Relaxed structures from a DFT study of Cr on Zr's site in ZrN (Fm-3m)

They can include metastable forms and reference structures, such as a clean host or a free molecule. Learned potentials proposed many of the starting structures, and made any amorphous part.

A periodic cell (CrN64Zr63, net moment 2.4 μB), relaxed in PBEsol:
128
Lattice="0 9.1045 9.1045 9.1045 0 9.1045 9.1045 9.1045 0" pbc="T T T"
N 9.102 9.106 2.193
N 2.274 2.277 2.275
Zr 4.545 2.29 2.254
N 4.55 4.554 2.272
Zr 6.848 4.559 2.29
N 6.827 6.83 2.275
Zr 6.862 9.106 2.273
Zr 11.343 9.106 2.272
Zr 2.287 2.258 4.546
Zr 6.813 6.85 4.546
N 9.102 6.836 4.543
Zr 11.392 6.85 4.546
N 6.831 9.106 4.541
N 11.373 9.106 4.541
N 9.102 11.376 4.543
Zr 4.55 0.002 4.552
N 4.55 2.274 4.552
Zr 6.813 2.258 4.556
N 2.27 4.554 4.552
Zr 4.551 4.554 4.552
N 6.831 4.554 4.552
Zr 9.103 4.554 4.552
N 4.55 6.834 4.552
Zr 9.102 9.106 4.577
N 6.826 2.278 6.828
Zr 6.848 4.548 6.813
N 9.102 4.543 6.832
Zr 11.357 4.548 6.814
Zr 2.253 4.559 6.813
N 4.55 4.554 6.832
N 2.274 6.83 6.828
Zr 4.545 6.818 6.85
N 6.821 6.825 6.823
Zr 9.103 6.81 6.843
N 11.384 6.825 6.823
Zr 13.66 6.818 6.85
N 4.542 9.106 6.833
Zr 6.841 9.106 6.806
N 9.102 9.106 6.827
Zr 11.363 9.106 6.805
N 13.662 9.106 6.833
Zr 4.545 11.394 6.85
N 6.821 11.387 6.823
Zr 9.103 11.402 6.843
N 11.384 11.387 6.823
Zr 13.66 11.394 6.849
N 9.103 13.669 6.833
Zr 9.103 2.272 6.864
Zr 9.103 15.939 6.865
N 9.102 2.194 9.104
N 6.832 4.546 9.104
N 11.372 4.546 9.104
Zr 4.55 4.553 9.104
Zr 9.102 4.577 9.103
Zr 13.655 4.554 9.103
N 4.54 6.835 9.104
Zr 6.806 6.842 9.105
N 9.102 6.829 9.104
Zr 11.399 6.843 9.105
N 13.665 6.835 9.104
Zr 2.27 6.864 9.104
Zr 15.934 6.864 9.105
N 2.19 9.106 9.104
Zr 4.573 9.106 9.103
N 6.825 9.106 9.104
Zr 9.102 9.106 9.104
N 11.38 9.106 9.104
Zr 13.632 9.106 9.103
N 16.014 9.106 9.104
Cr 18.205 9.105 9.103
Zr 2.27 11.348 9.105
Zr 15.934 11.348 9.104
N 4.54 11.377 9.104
Zr 6.805 11.369 9.104
N 9.102 11.383 9.104
Zr 11.399 11.369 9.104
N 13.665 11.377 9.104
Zr 9.102 13.635 9.104
N 6.832 13.666 9.104
N 11.372 13.666 9.104
N 9.102 16.018 9.104
Zr 9.103 2.272 11.343
Zr 9.103 15.939 11.343
Zr 6.848 4.548 11.394
N 9.102 4.543 11.376
Zr 11.357 4.548 11.394
Zr 4.545 6.818 11.358
N 6.821 6.825 11.385
Zr 9.102 6.81 11.365
N 11.384 6.825 11.385
Zr 13.66 6.818 11.358
N 4.542 9.106 11.375
Zr 6.841 9.106 11.402
N 9.102 9.106 11.381
Zr 11.363 9.106 11.403
N 13.662 9.106 11.375
N 6.821 11.387 11.385
Zr 9.103 11.402 11.365
N 11.384 11.387 11.385
Zr 13.66 11.394 11.358
N 15.931 11.382 11.38
N 9.103 13.669 11.376
Zr 11.357 13.664 11.394
N 13.655 13.659 11.376
N 11.378 15.935 11.379
Zr 9.102 9.106 13.633
Zr 9.103 4.554 13.657
Zr 6.813 6.85 13.661
N 9.102 6.836 13.665
Zr 11.392 6.85 13.661
N 6.831 9.106 13.667
N 11.374 9.106 13.667
Zr 13.655 9.106 13.657
N 9.102 11.376 13.665
Zr 11.392 11.362 13.661
N 13.655 11.378 13.656
Zr 15.918 11.362 13.651
N 11.375 13.658 13.656
Zr 13.655 13.658 13.657
N 15.935 13.658 13.656
N 13.655 15.939 13.656
Zr 6.861 9.106 15.935
Zr 11.342 9.106 15.936
N 11.378 11.382 15.933
N 13.655 13.658 15.936
Zr 15.952 13.664 15.918
N 15.931 15.935 15.933
N 9.102 9.106 16.015

A periodic cell (CrN64Zr63, net moment 1.9 μB), relaxed in PBEsol:
128
Lattice="0 9.1045 9.1045 9.1045 0 9.1045 9.1045 9.1045 0" pbc="T T T"
Cr 0 0 0
Zr 2.258 2.258 0
Zr 4.552 4.552 0
Zr 6.846 6.846 0
N 9.105 9.105 2.198
Zr 2.258 0 2.258
Zr 0 2.258 2.258
N 2.273 2.273 2.273
N 4.552 4.552 2.274
N 6.831 6.831 2.273
Zr 9.105 6.846 2.258
Zr 6.846 9.105 2.258
Zr 6.832 6.832 4.548
N 9.105 6.833 4.541
Zr 11.377 6.832 4.548
N 6.833 9.105 4.541
N 11.376 9.105 4.541
Zr 6.832 11.377 4.548
N 9.105 11.376 4.541
Zr 11.377 11.377 4.548
Zr 4.552 0 4.552
N 4.552 2.274 4.552
Zr 0 4.552 4.552
N 2.274 4.552 4.552
Zr 4.552 4.552 4.552
N 6.83 4.552 4.552
Zr 9.105 4.552 4.552
N 4.552 6.83 4.552
Zr 4.552 9.105 4.552
Zr 9.105 9.105 4.572
Zr 6.846 0 6.846
N 6.831 2.273 6.831
Zr 9.105 2.258 6.846
Zr 6.832 4.548 6.832
N 9.105 4.541 6.833
Zr 11.377 4.548 6.832
N 4.552 4.552 6.83
Zr 0 6.846 6.846
N 2.273 6.831 6.831
Zr 4.548 6.832 6.832
N 6.826 6.826 6.826
Zr 9.105 6.822 6.822
N 11.383 6.826 6.826
Zr 13.661 6.832 6.832
Zr 2.258 9.105 6.846
N 4.541 9.105 6.833
Zr 6.822 9.105 6.822
N 9.105 9.105 6.828
Zr 11.387 9.105 6.822
N 13.668 9.105 6.833
Zr 4.548 11.377 6.832
N 6.826 11.383 6.826
Zr 9.105 11.387 6.822
N 11.383 11.383 6.826
Zr 13.661 11.377 6.832
Zr 6.832 13.661 6.832
N 9.105 13.668 6.833
Zr 11.377 13.661 6.832
N 9.105 2.198 9.105
Zr 6.846 2.258 9.105
N 6.833 4.541 9.105
N 11.376 4.541 9.105
Zr 4.552 4.552 9.105
Zr 9.105 4.572 9.105
Zr 2.258 6.846 9.105
N 4.541 6.833 9.105
Zr 6.822 6.822 9.105
N 9.105 6.828 9.105
Zr 11.387 6.822 9.105
N 13.668 6.833 9.105
N 2.198 9.105 9.105
Zr 4.572 9.105 9.105
N 6.828 9.105 9.105
Zr 9.105 9.105 9.105
N 11.381 9.105 9.105
Zr 13.637 9.105 9.105
N 16.011 9.105 9.105
N 4.541 11.376 9.105
Zr 6.822 11.387 9.105
N 9.105 11.381 9.105
Zr 11.387 11.387 9.105
N 13.668 11.376 9.105
Zr 9.105 13.637 9.105
N 6.833 13.668 9.105
N 11.376 13.668 9.105
N 9.105 16.011 9.105
Zr 6.832 4.548 11.377
N 9.105 4.541 11.376
Zr 11.377 4.548 11.377
Zr 4.548 6.832 11.377
N 6.826 6.826 11.383
Zr 9.105 6.822 11.387
N 11.383 6.826 11.383
Zr 13.661 6.832 11.377
N 4.541 9.105 11.376
Zr 6.822 9.105 11.387
N 9.105 9.105 11.381
Zr 11.387 9.105 11.387
N 13.668 9.105 11.376
Zr 4.548 11.377 11.377
N 6.826 11.383 11.383
Zr 9.105 11.387 11.387
N 11.383 11.383 11.383
Zr 13.661 11.377 11.377
N 15.936 11.378 11.378
Zr 6.832 13.661 11.377
N 9.105 13.668 11.376
Zr 11.377 13.661 11.377
N 13.657 13.657 11.379
N 11.378 15.936 11.378
Zr 9.105 9.105 13.637
Zr 6.832 6.832 13.661
N 9.105 6.833 13.668
Zr 11.377 6.832 13.661
N 6.833 9.105 13.668
N 11.376 9.105 13.668
Zr 6.832 11.377 13.661
N 9.105 11.376 13.668
Zr 11.377 11.377 13.661
N 13.657 11.379 13.657
N 11.379 13.657 13.657
Zr 13.657 13.657 13.657
N 15.935 13.657 13.657
N 13.657 15.935 13.657
N 11.378 11.378 15.936
N 13.657 13.657 15.935
N 15.936 15.936 15.936
N 9.105 9.105 16.011

A periodic cell (CrN64Zr63, net moment 2.4 μB), relaxed in r2SCAN:
128
Lattice="0 9.1718 9.1718 9.1718 0 9.1718 9.1718 9.1718 0" pbc="T T T"
Cr 0 0 0
Zr 2.281 2.281 0
Zr 4.586 4.586 0
Zr 6.891 6.891 0
N 9.172 9.172 2.202
Zr 2.281 0 2.281
Zr 0 2.281 2.281
N 2.29 2.29 2.29
N 4.586 4.586 2.292
N 6.881 6.881 2.29
Zr 9.172 6.891 2.281
Zr 6.891 9.172 2.281
Zr 4.586 0 4.586
N 4.586 2.292 4.586
Zr 0 4.586 4.586
N 2.292 4.586 4.586
Zr 4.586 4.586 4.586
N 6.88 4.586 4.586
Zr 9.172 4.586 4.586
N 4.586 6.88 4.586
Zr 6.883 6.883 4.582
N 9.172 6.884 4.576
Zr 11.46 6.883 4.582
Zr 4.586 9.172 4.586
N 6.884 9.172 4.576
Zr 9.172 9.172 4.61
N 11.46 9.172 4.576
Zr 6.883 11.46 4.582
N 9.172 11.46 4.576
Zr 11.46 11.46 4.582
Zr 6.891 0 6.891
N 6.881 2.29 6.881
Zr 9.172 2.281 6.891
N 4.586 4.586 6.88
Zr 6.883 4.582 6.883
N 9.172 4.576 6.884
Zr 11.46 4.582 6.883
Zr 0 6.891 6.891
N 2.29 6.881 6.881
Zr 4.582 6.883 6.883
N 6.876 6.876 6.876
Zr 9.172 6.872 6.872
N 11.467 6.876 6.876
Zr 13.762 6.883 6.883
Zr 2.281 9.172 6.891
N 4.576 9.172 6.884
Zr 6.872 9.172 6.872
N 9.172 9.172 6.882
Zr 11.471 9.172 6.872
N 13.768 9.172 6.884
Zr 4.582 11.46 6.883
N 6.876 11.467 6.876
Zr 9.172 11.471 6.872
N 11.467 11.467 6.876
Zr 13.762 11.46 6.883
Zr 6.883 13.762 6.883
N 9.172 13.768 6.884
Zr 11.46 13.762 6.883
N 9.172 2.202 9.172
Zr 6.891 2.281 9.172
Zr 4.586 4.586 9.172
N 6.884 4.576 9.172
Zr 9.172 4.61 9.172
N 11.46 4.576 9.172
Zr 2.281 6.891 9.172
N 4.576 6.884 9.172
Zr 6.872 6.872 9.172
N 9.172 6.882 9.172
Zr 11.471 6.872 9.172
N 13.768 6.884 9.172
N 2.202 9.172 9.172
Zr 4.61 9.172 9.172
N 6.882 9.172 9.172
Zr 9.172 9.172 9.172
N 11.461 9.172 9.172
Zr 13.733 9.172 9.172
N 16.142 9.172 9.172
N 4.576 11.46 9.172
Zr 6.872 11.471 9.172
N 9.172 11.461 9.172
Zr 11.471 11.471 9.172
N 13.768 11.46 9.172
Zr 9.172 13.733 9.172
N 6.884 13.768 9.172
N 11.46 13.768 9.172
N 9.172 16.142 9.172
Zr 6.883 4.582 11.46
N 9.172 4.576 11.46
Zr 11.46 4.582 11.46
Zr 4.582 6.883 11.46
N 6.876 6.876 11.467
Zr 9.172 6.872 11.471
N 11.467 6.876 11.467
Zr 13.762 6.883 11.46
N 4.576 9.172 11.46
Zr 6.872 9.172 11.471
N 9.172 9.172 11.461
Zr 11.471 9.172 11.471
N 13.768 9.172 11.46
Zr 4.582 11.46 11.46
N 6.876 11.467 11.467
Zr 9.172 11.471 11.471
N 11.467 11.467 11.467
Zr 13.762 11.46 11.46
N 16.053 11.462 11.462
Zr 6.883 13.762 11.46
N 9.172 13.768 11.46
Zr 11.46 13.762 11.46
N 13.758 13.758 11.464
N 11.462 16.053 11.462
Zr 9.172 9.172 13.733
Zr 6.883 6.883 13.762
N 9.172 6.884 13.768
Zr 11.46 6.883 13.762
N 6.884 9.172 13.768
N 11.46 9.172 13.768
Zr 6.883 11.46 13.762
N 9.172 11.46 13.768
Zr 11.46 11.46 13.762
N 13.758 11.464 13.758
N 11.464 13.758 13.758
Zr 13.758 13.758 13.758
N 16.052 13.758 13.758
N 13.758 16.052 13.758
N 9.172 9.172 16.142
N 11.462 11.462 16.053
N 13.758 13.758 16.052
N 16.053 16.053 16.053

A periodic cell (CrN64Zr63, net moment 2.2 μB), relaxed in RPBE:
128
Lattice="0 9.2373 9.2373 9.2373 0 9.2373 9.2373 9.2373 0" pbc="T T T"
Cr 0 0 0
Zr 2.293 2.293 0
Zr 4.619 4.619 0
Zr 6.944 6.944 0
N 9.237 9.237 2.234
Zr 2.293 0 2.293
Zr 0 2.293 2.293
N 2.307 2.307 2.307
N 4.619 4.619 2.308
N 6.931 6.931 2.307
Zr 9.237 6.944 2.293
Zr 6.944 9.237 2.293
Zr 4.619 0 4.619
N 4.619 2.308 4.619
Zr 0 4.619 4.619
N 2.308 4.619 4.619
Zr 4.619 4.619 4.619
N 6.929 4.619 4.619
Zr 9.237 4.619 4.619
N 4.619 6.929 4.619
Zr 6.932 6.932 4.615
N 9.237 6.933 4.608
Zr 11.542 6.932 4.615
Zr 4.619 9.237 4.619
N 6.933 9.237 4.608
Zr 9.237 9.237 4.647
N 11.542 9.237 4.608
Zr 6.932 11.542 4.615
N 9.237 11.542 4.608
Zr 11.542 11.542 4.615
Zr 6.944 0 6.944
N 6.931 2.307 6.931
Zr 9.237 2.293 6.944
N 4.619 4.619 6.929
Zr 6.932 4.615 6.932
N 9.237 4.608 6.933
Zr 11.542 4.615 6.932
Zr 0 6.944 6.944
N 2.307 6.931 6.931
Zr 4.615 6.932 6.932
N 6.926 6.926 6.926
Zr 9.237 6.921 6.921
N 11.549 6.926 6.926
Zr 13.86 6.932 6.932
Zr 2.293 9.237 6.944
N 4.608 9.237 6.933
Zr 6.921 9.237 6.921
N 9.237 9.237 6.93
Zr 11.553 9.237 6.921
N 13.866 9.237 6.933
Zr 4.615 11.542 6.932
N 6.926 11.549 6.926
N 11.549 11.549 6.926
Zr 13.86 11.542 6.932
Zr 9.237 11.553 6.921
Zr 6.932 13.86 6.932
N 9.237 13.866 6.933
Zr 11.542 13.86 6.932
N 9.237 2.234 9.237
Zr 6.944 2.293 9.237
Zr 4.619 4.619 9.237
N 6.933 4.608 9.237
Zr 9.237 4.647 9.237
N 11.542 4.608 9.237
Zr 2.293 6.944 9.237
N 4.608 6.933 9.237
Zr 6.921 6.921 9.237
N 9.237 6.93 9.237
Zr 11.553 6.921 9.237
N 13.866 6.933 9.237
N 2.234 9.237 9.237
Zr 4.647 9.237 9.237
N 6.93 9.237 9.237
Zr 9.237 9.237 9.237
N 11.544 9.237 9.237
Zr 13.828 9.237 9.237
N 16.241 9.237 9.237
N 4.608 11.542 9.237
N 9.237 11.544 9.237
N 13.866 11.542 9.237
Zr 6.921 11.553 9.237
Zr 11.553 11.553 9.237
Zr 9.237 13.828 9.237
N 6.933 13.866 9.237
N 11.542 13.866 9.237
N 9.237 16.241 9.237
Zr 6.932 4.615 11.542
N 9.237 4.608 11.542
Zr 11.542 4.615 11.542
Zr 4.615 6.932 11.542
N 6.926 6.926 11.549
N 11.549 6.926 11.549
Zr 13.86 6.932 11.542
N 4.608 9.237 11.542
N 9.237 9.237 11.544
N 13.866 9.237 11.542
Zr 4.615 11.542 11.542
N 6.926 11.549 11.549
N 11.549 11.549 11.549
Zr 13.86 11.542 11.542
N 16.168 11.544 11.544
Zr 6.932 13.86 11.542
N 9.237 13.866 11.542
Zr 11.542 13.86 11.542
N 13.856 13.856 11.545
N 11.544 16.168 11.544
Zr 9.237 6.921 11.553
Zr 6.921 9.237 11.553
Zr 11.553 9.237 11.553
Zr 9.237 11.553 11.553
Zr 9.237 9.237 13.828
Zr 6.932 6.932 13.86
N 9.237 6.933 13.866
Zr 11.542 6.932 13.86
N 6.933 9.237 13.866
N 11.542 9.237 13.866
Zr 6.932 11.542 13.86
N 9.237 11.542 13.866
Zr 11.542 11.542 13.86
N 13.856 11.545 13.856
N 11.545 13.856 13.856
Zr 13.856 13.856 13.856
N 16.167 13.856 13.856
N 13.856 16.167 13.856
N 9.237 9.237 16.241
N 11.544 11.544 16.168
N 13.856 13.856 16.167
N 16.168 16.168 16.168
